Relaxed structures: In0.375Ga0.625As/In0.8125Ga0.1875As0.0625P0.9375 on In0.25Ga0.75As(001)

Each layer is strained to the substrate's lattice, and an alloy is one quasirandom cell.

Bulk In0.8125Ga0.1875As0.0625P0.9375, strained in its (001) plane (1 As, 3 Ga, 13 In and 15 P atoms), relaxed in r2SCAN+rVV10:
32
Lattice="8.1459 0 0 0 8.1459 0 0 0 11.7324" pbc="T T T"
In 0.04 4.112 0.732
In 4.031 4.114 0.719
In 0.037 8.105 0.736
In 4.029 8.096 0.721
P 6.104 4.091 2.16
P 6.11 8.124 2.186
P 2.041 4.179 2.283
P 2.027 8.03 2.308
In 2.056 2.046 3.661
In 6.094 2.051 3.657
Ga 2.022 6.086 3.699
In 6.128 6.092 3.692
P 3.974 6.107 5.044
P 0.099 6.015 5.132
P 4.067 2.034 5.164
As 0.014 2.135 5.254
In 4.041 4.112 6.6
Ga 0.044 4.159 6.634
In 0.036 8.069 6.636
In 4.031 8.103 6.599
P 6.207 4.101 7.958
P 6.097 8.137 8.05
P 1.951 4.183 8.077
P 2.043 8.042 8.168
In 2.019 2.059 9.508
In 6.129 2.065 9.503
Ga 2.021 6.094 9.513
In 6.118 6.094 9.513
P 0.1 6.109 10.907
P 3.967 6.093 10.879
P 0.01 2.037 11.027
P 4.063 2.044 10.998

A superlattice of the two layers (26 As, 19 Ga, 29 In and 22 P atoms), relaxed in r2SCAN:
96
Lattice="8.1459 0 0 0 8.1459 0 0 0 35.2093" pbc="T T T"
Ga 4.052 4.128 0.682
Ga 0.019 4.186 0.7
Ga 4.049 8.087 0.697
In 0.017 8.053 0.774
As 2.043 4.176 2.101
As 6.101 4.205 2.058
As 2.162 8.046 2.234
As 5.979 8.026 2.189
In 2.076 2.079 3.642
In 6.066 2.081 3.583
Ga 6.058 6.07 3.64
Ga 2.084 6.067 3.651
As 8.142 6.103 4.969
As 8.128 2.028 5.136
As 4.075 5.999 5.116
As 4.089 2.144 5.261
Ga 4.076 4.104 6.677
In 8.141 4.11 6.656
In 4.075 8.111 6.672
In 8.14 8.096 6.663
As 2.136 4.089 8.159
As 6.008 4.091 8.165
As 2.034 8.14 8.279
As 6.109 8.139 8.285
Ga 2.07 2.078 9.599
Ga 6.073 2.079 9.6
Ga 2.071 6.076 9.596
Ga 6.073 6.077 9.597
As 8.144 2.156 10.94
As 8.143 5.999 10.904
As 4.074 6.105 11.022
As 4.072 2.042 11.059
Ga 4.075 4.099 12.438
Ga 8.141 4.103 12.425
Ga 4.075 8.119 12.434
In 8.139 8.13 12.387
As 6.109 4.142 13.831
As 2.034 4.152 13.814
As 2.119 8.065 13.879
As 6.023 8.077 13.897
Ga 2.052 6.094 15.311
Ga 6.092 6.095 15.315
In 2.059 2.051 15.358
In 6.084 2.052 15.409
As 0.001 6.11 16.683
As 4.07 6.091 16.719
As 0.024 2.027 16.94
As 4.045 2.034 17
In 0.022 4.146 18.413
In 0.021 8.061 18.429
In 4.05 4.156 18.457
In 4.05 8.045 18.467
P 6.119 4.098 19.888
P 6.126 8.109 19.921
P 2.026 4.207 19.973
P 2.015 7.995 20.005
In 2.051 2.044 21.325
In 6.103 2.048 21.37
Ga 2.015 6.081 21.424
In 6.136 6.085 21.428
P 4.055 2.031 22.849
P 3.972 6.103 22.76
As 0.03 2.137 22.949
P 0.103 6.012 22.858
In 4.04 4.101 24.302
Ga 0.048 4.154 24.342
In 0.039 8.077 24.335
In 4.029 8.109 24.301
P 6.21 4.096 25.657
P 6.101 8.138 25.748
P 1.95 4.178 25.779
P 2.04 8.043 25.869
In 2.014 2.057 27.206
In 6.14 2.064 27.202
Ga 2.018 6.092 27.207
In 6.129 6.093 27.211
P 0.106 6.105 28.621
P 3.968 6.09 28.558
P 0.015 2.038 28.737
P 4.066 2.046 28.672
In 4.031 4.11 30.123
In 4.029 8.1 30.115
In 0.048 4.108 30.186
In 0.044 8.108 30.181
P 6.084 4.088 31.58
P 6.089 8.128 31.593
P 2.071 4.167 31.719
P 2.06 8.043 31.731
In 2.095 2.04 33.117
In 6.042 2.044 33.071
Ga 2.066 6.094 33.105
In 6.087 6.098 33.093
P 0.099 6.037 34.447
P 3.98 6.111 34.533
As 8.13 2.123 34.614
P 4.079 2.029 34.691
